Relaxed structures from a DFT study of a free-standing 0.82 nm thick (110) film of RuSi (Pm-3m); 4 atomic layers

They can include metastable forms, forms that only their symmetry keeps from distorting, and reference structures, such as a clean host or a free molecule. Many lattices were held, and may come from another functional.

A film (4 Ru and 4 Si atoms), relaxed in PBEsol:
8
Lattice="2.9158 0 0 0 4.1235 0 0 0 21.2" pbc="T T F"
Si 1.456 2.072 7.453
Ru 2.9 0.01 7.582
Si 1.468 0.012 9.504
Ru 0.114 2.073 9.594
Ru 2.824 0.012 11.545
Si 1.469 2.074 11.635
Ru 0.04 2.075 13.557
Si 1.483 0.014 13.685

A film (4 Ru and 4 Si atoms), relaxed in PBEsol:
8
Lattice="2.9158 0 0 0 4.1235 0 0 0 21.2" pbc="T T F"
Si 1.458 2.062 7.495
Ru 0 0 7.606
Si 1.458 0 9.538
Ru 0 2.062 9.624
Ru 0 0 11.576
Si 1.458 2.062 11.662
Ru 0 2.062 13.594
Si 1.458 0 13.705

A film (4 Ru and 4 Si atoms), relaxed in r2SCAN:
8
Lattice="2.9158 0 0 0 4.1235 0 0 0 21.2" pbc="T T F"
Si 1.455 2.073 7.455
Ru 2.9 0.011 7.569
Si 1.471 0.012 9.5
Ru 0.107 2.073 9.59
Ru 2.831 0.012 11.548
Si 1.467 2.074 11.639
Ru 0.039 2.074 13.569
Si 1.483 0.013 13.684
